Relaxed crystal structures

TlAlS2 (C2/c), relaxed in HSE06:
{"group": "C2/c", "cell": {"a": 9.937, "b": 9.277, "c": 5.912, "beta": 124.69}, "sites": [["Tl", "4e", 0, 0.3884, 0.25], ["Al", "4e", 0, 0.9921, 0.25], ["S", "8f", 0.1478, 0.1306, 0.1502]]}

TlAlS2 (C2/m), relaxed in HSE06:
{"group": "C2/m", "cell": {"a": 6.678, "b": 12.957, "c": 5.855, "beta": 118.29}, "sites": [["Tl", "4g", 0, 0.1833, 0], ["Al", "4i", 0.4856, 0, 0.739], ["S", "4h", 0, 0.3666, 0.5], ["S", "4i", 0.2096, 0, 0.8579]]}

TlAlSiS4 (P2), relaxed in r2SCAN:
{"group": "P2", "cell": {"a": 7.462, "b": 5.015, "c": 4.937, "beta": 108.24}, "sites": [["Tl", "1c", 0.5, 0.25, 0], ["Al", "1a", 0, -0.0247, 0], ["Si", "1b", 0, 0.4838, 0.5], ["S", "2e", 0.1865, 0.2423, 0.3502], ["S", "2e", 0.1906, 0.7198, 0.8254]]}

TlAlS2 (C2/m), relaxed in HSE06:
{"group": "C2/m", "cell": {"a": 12.295, "b": 5.771, "c": 7.079, "beta": 118.13}, "sites": [["Tl", "4i", 0.1746, 0, 0.6361], ["Al", "4g", 0, 0.2498, 0], ["S", "4i", 0.1539, 0, 0.0581], ["S", "4i", 0.4444, 0, 0.7254]]}

Tl2AlBS4 (C2), relaxed in r2SCAN:
{"group": "C2", "cell": {"a": 11.306, "b": 5.458, "c": 6.867, "beta": 113.99}, "sites": [["Tl", "4c", 0.173, 0, 0.6322], ["B", "2a", 0, 0.3169, 0], ["Al", "2a", 0, 0.8137, 0], ["S", "4c", 0.1499, 0.105, 0.0543], ["S", "4c", 0.0348, 0.5276, 0.2487]]}

TlAlSiS4 (I222), relaxed in HSE06:
{"group": "I222", "cell": {"a": 8.126, "b": 8.131, "c": 5.754}, "sites": [["Tl", "2a", 0, 0, 0], ["Al", "2b", 0.5, 0, 0], ["Si", "2d", 0, 0.5, 0], ["S", "8k", 0.3563, 0.1445, 0.2661]]}

InAlSiSe4 (I222), relaxed in HSE06:
{"group": "I222", "cell": {"a": 8.258, "b": 8.265, "c": 6.056}, "sites": [["In", "2a", 0, 0, 0], ["Al", "2b", 0.5, 0, 0], ["Si", "2d", 0, 0.5, 0], ["Se", "8k", 0.3476, 0.1528, 0.2642]]}
